Relaxed crystal structures

Ba2YCo3O8 (P4/mmm), relaxed in r2SCAN:
{"group": "P4/mmm", "cell": {"a": 3.875, "c": 11.674}, "sites": [["Ba", "2g", 0, 0, 0.3303], ["Y", "1a", 0, 0, 0], ["Co", "1d", 0.5, 0.5, 0.5], ["Co", "2h", 0.5, 0.5, 0.162], ["O", "2e", 0, 0.5, 0.5], ["O", "2h", 0.5, 0.5, 0.3146], ["O", "4i", 0, 0.5, 0.1192]]}

Sr3YCo2O8 (Amm2), relaxed in r2SCAN:
{"group": "Amm2", "cell": {"a": 5.298, "b": 5.335, "c": 12.38}, "sites": [["Co", "2a", 0, 0, -0.0018], ["Co", "2b", 0.5, 0, 0.5], ["Y", "2a", 0, 0, 0.3645], ["Sr", "2a", 0, 0, 0.6451], ["Sr", "2b", 0.5, 0, 0.8544], ["Sr", "2b", 0.5, 0, 0.1433], ["O", "2a", 0, 0, 0.1852], ["O", "2a", 0, 0, 0.8372], ["O", "2b", 0.5, 0, 0.6529], ["O", "2b", 0.5, 0, 0.3431], ["O", "8f", 0.2453, 0.2591, 0.9952]]}

La2YCu3O8 (P4/mmm), relaxed in r2SCAN:
{"group": "P4/mmm", "cell": {"a": 3.827, "c": 11.098}, "sites": [["La", "2g", 0, 0, 0.3312], ["Y", "1a", 0, 0, 0], ["Cu", "1d", 0.5, 0.5, 0.5], ["Cu", "2h", 0.5, 0.5, 0.1383], ["O", "2e", 0, 0.5, 0.5], ["O", "2h", 0.5, 0.5, 0.3253], ["O", "4i", 0, 0.5, 0.13]]}

Ba2YCu3O8 (P4/mmm), relaxed in r2SCAN:
{"group": "P4/mmm", "cell": {"a": 3.884, "c": 11.413}, "sites": [["Ba", "2g", 0, 0, 0.3299], ["Y", "1a", 0, 0, 0], ["Cu", "1d", 0.5, 0.5, 0.5], ["Cu", "2h", 0.5, 0.5, 0.1537], ["O", "2e", 0, 0.5, 0.5], ["O", "2h", 0.5, 0.5, 0.3283], ["O", "4i", 0, 0.5, 0.1225]]}

Li2YCo3O8 (R-3m), relaxed in r2SCAN:
{"group": "R-3m", "cell": {"a": 5.703, "c": 15.73}, "sites": [["Li", "6c", 0, 0, 0.4039], ["Y", "3a", 0, 0, 0], ["Co", "9d", 0.5, 0, 0.5], ["O", "6c", 0, 0, 0.2308], ["O", "18h", 0.1538, -0.1538, 0.1035]]}

Na2YCo3O8 (R-3m), relaxed in r2SCAN:
{"group": "R-3m", "cell": {"a": 5.859, "c": 15.746}, "sites": [["Na", "6c", 0, 0, 0.3734], ["Y", "3a", 0, 0, 0], ["Co", "9d", 0.5, 0, 0.5], ["O", "6c", 0, 0, 0.2296], ["O", "18h", 0.1482, -0.1482, 0.1045]]}

Sr3YV2O8 (Cm), relaxed in r2SCAN:
{"group": "Cm", "cell": {"a": 12.399, "b": 5.378, "c": 5.447, "beta": 90.07}, "sites": [["V", "2a", 0, 0, 0], ["V", "2a", 0.5052, 0, 0.502], ["Y", "2a", 0.3632, 0, 0.0298], ["Sr", "2a", 0.6489, 0, 0.9979], ["Sr", "2a", 0.1472, 0, 0.5029], ["Sr", "2a", 0.8568, 0, 0.4986], ["O", "2a", 0.1854, 0, 0.9808], ["O", "2a", 0.8404, 0, 0.0194], ["O", "2a", 0.341, 0, 0.444], ["O", "2a", 0.6584, 0, 0.515], ["O", "4b", 0.0058, 0.2517, 0.2452], ["O", "4b", 0.9913, 0.2565, 0.7569]]}

Sr3YV2O8 (P4mm), relaxed in r2SCAN:
{"group": "P4mm", "cell": {"a": 3.791, "c": 12.551}, "sites": [["V", "1a", 0, 0, 0], ["V", "1b", 0.5, 0.5, 0.4962], ["Y", "1a", 0, 0, 0.3557], ["Sr", "1a", 0, 0, 0.6465], ["Sr", "1b", 0.5, 0.5, 0.1465], ["Sr", "1b", 0.5, 0.5, 0.8556], ["O", "1a", 0, 0, 0.1839], ["O", "1a", 0, 0, 0.8417], ["O", "1b", 0.5, 0.5, 0.3352], ["O", "1b", 0.5, 0.5, 0.6563], ["O", "2c", 0.5, 0, 0.0049], ["O", "2c", 0.5, 0, 0.4863]]}

Sr3YTi2O8 (P4mm), relaxed in r2SCAN:
{"group": "P4mm", "cell": {"a": 3.882, "c": 12.389}, "sites": [["Ti", "1a", 0, 0, 0], ["Ti", "1b", 0.5, 0.5, 0.4954], ["Y", "1a", 0, 0, 0.3567], ["Sr", "1a", 0, 0, 0.6444], ["Sr", "1b", 0.5, 0.5, 0.1444], ["Sr", "1b", 0.5, 0.5, 0.8578], ["O", "1a", 0, 0, 0.1838], ["O", "1a", 0, 0, 0.8379], ["O", "1b", 0.5, 0.5, 0.3345], ["O", "1b", 0.5, 0.5, 0.6532], ["O", "2c", 0.5, 0, 0.0044], ["O", "2c", 0.5, 0, 0.4835]]}

Li2YRh3O8 (R-3m), relaxed in r2SCAN:
{"group": "R-3m", "cell": {"a": 6.077, "c": 15.578}, "sites": [["Li", "6c", 0, 0, 0.3946], ["Y", "3a", 0, 0, 0], ["Rh", "9d", 0.5, 0, 0.5], ["O", "6c", 0, 0, 0.2352], ["O", "18h", 0.1551, -0.1551, 0.0982]]}
